Relaxed crystal structures

CoTaO4 (I41md), relaxed in r2SCAN:
{"group": "I4_1md", "cell": {"a": 6.48, "c": 5.848}, "sites": [["Co", "4a", 0, 0, 0], ["Ta", "4a", 0, 0, 0.512], ["O", "8b", 0, 0.295, -0.0019], ["O", "8b", 0, 0.3063, 0.49]]}

Hg2Ta2O7 (Fd-3m), relaxed in r2SCAN:
{"group": "Fd-3m", "origin": 2, "cell": {"a": 10.482}, "sites": [["Hg", "16d", 0.5, 0.5, 0.5], ["Ta", "16c", 0, 0, 0], ["O", "48f", 0.3147, 0.125, 0.125], ["O", "8b", 0.375, 0.375, 0.375]]}

TaSbO5 (Cc), relaxed in r2SCAN:
{"group": "Cc", "cell": {"a": 12.915, "b": 4.81, "c": 5.452, "beta": 103.57}, "sites": [["Sb", "4a", 0.14, 0.257, 0.28], ["Ta", "4a", 0.8622, 0.2452, 0.23], ["O", "4a", -0.0037, 0.0996, 0.2435], ["O", "4a", 0.0973, 0.425, 0.9538], ["O", "4a", 0.884, 0.4348, 0.5329], ["O", "4a", 0.2911, 0.4235, 0.3719], ["O", "4a", 0.6976, 0.4248, 0.1206]]}

TlTaO4 (P2/c), relaxed in r2SCAN:
{"group": "P2/c", "cell": {"a": 4.98, "b": 5.916, "c": 5.234, "beta": 92.27}, "sites": [["Tl", "2f", 0.5, 0.6883, 0.25], ["Ta", "2e", 0, 0.1716, 0.25], ["O", "4g", 0.2077, 0.0966, 0.9447], ["O", "4g", 0.2535, 0.3766, 0.395]]}

Ta2TeO8 (P21/c), relaxed in r2SCAN:
{"group": "P2_1/c", "cell": {"a": 9.912, "b": 4.892, "c": 5.391, "beta": 95.33}, "sites": [["Te", "2a", 0, 0, 0], ["Ta", "4e", 0.3608, -0.003, 0.1472], ["O", "4e", 0.0525, 0.1901, 0.7095], ["O", "4e", 0.1816, 0.8678, 0.0521], ["O", "4e", 0.3269, 0.1827, 0.4317], ["O", "4e", 0.5586, 0.1721, 0.168]]}

Ag3TaO4 (P4122), relaxed in r2SCAN:
{"group": "P4_122", "cell": {"a": 7.3, "c": 8.451}, "sites": [["Ta", "4b", 0.5, 0.2734, 0], ["Ag", "4a", 0, 0.1775, 0], ["Ag", "4a", 0, 0.7498, 0], ["Ag", "4b", 0.5, 0.7952, 0], ["O", "8d", 0.6929, 0.4788, 0.0176], ["O", "8d", 0.6957, 0.0943, -0.0177]]}

Na3TaO4 (P4122), relaxed in r2SCAN:
{"group": "P4_122", "cell": {"a": 6.501, "c": 9.099}, "sites": [["Ta", "4b", 0.5, 0.2443, 0], ["Na", "4a", 0, 0.26, 0], ["Na", "4a", 0, 0.7707, 0], ["Na", "4b", 0.5, 0.7622, 0], ["O", "8d", 0.7192, 0.4906, 0.0295], ["O", "8d", 0.7156, 0.0488, -0.009]]}

PbTa2O7 (C2/c), relaxed in r2SCAN:
{"group": "C2/c", "cell": {"a": 18.078, "b": 4.978, "c": 5.637, "beta": 92.61}, "sites": [["Pb", "4c", 0.25, 0.25, 0], ["Ta", "8f", 0.0968, 0.2486, 0.3246], ["O", "4e", 0, 0.1074, 0.25], ["O", "8f", 0.0783, 0.4601, 0.582], ["O", "8f", 0.1396, 0.051, 0.0156], ["O", "8f", 0.2049, 0.3995, 0.3152]]}

PtTa2O7 (C2/c), relaxed in r2SCAN:
{"group": "C2/c", "cell": {"a": 17.412, "b": 4.815, "c": 5.516, "beta": 91.35}, "sites": [["Pt", "4c", 0.25, 0.25, 0], ["Ta", "8f", 0.0994, 0.249, 0.3293], ["O", "4e", 0, 0.0976, 0.25], ["O", "8f", 0.0765, 0.4402, 0.6056], ["O", "8f", 0.1461, 0.0693, 0.0109], ["O", "8f", 0.2096, 0.4155, 0.3117]]}

PdTa2O7 (C2/c), relaxed in r2SCAN:
{"group": "C2/c", "cell": {"a": 17.352, "b": 4.81, "c": 5.504, "beta": 91.06}, "sites": [["Pd", "4c", 0.25, 0.25, 0], ["Ta", "8f", 0.0999, 0.2492, 0.3263], ["O", "4e", 0, 0.0983, 0.25], ["O", "8f", 0.0767, 0.4381, 0.6055], ["O", "8f", 0.1462, 0.0714, 0.0075], ["O", "8f", 0.2105, 0.4151, 0.3119]]}

Ta2Te2O11 (C2/c), relaxed in r2SCAN:
{"group": "C2/c", "cell": {"a": 27.739, "b": 4.906, "c": 5.339, "beta": 103.81}, "sites": [["Te", "8f", 0.0664, 0.2483, 0.3559], ["Ta", "8f", 0.1988, 0.2468, 0.6066], ["O", "4e", 0, 0.389, 0.25], ["O", "8f", 0.0851, 0.4376, 0.0762], ["O", "8f", 0.0481, 0.0653, 0.6389], ["O", "8f", 0.1331, 0.12, 0.4604], ["O", "8f", 0.1864, 0.4307, 0.8855], ["O", "8f", 0.2715, 0.4212, 0.6856]]}
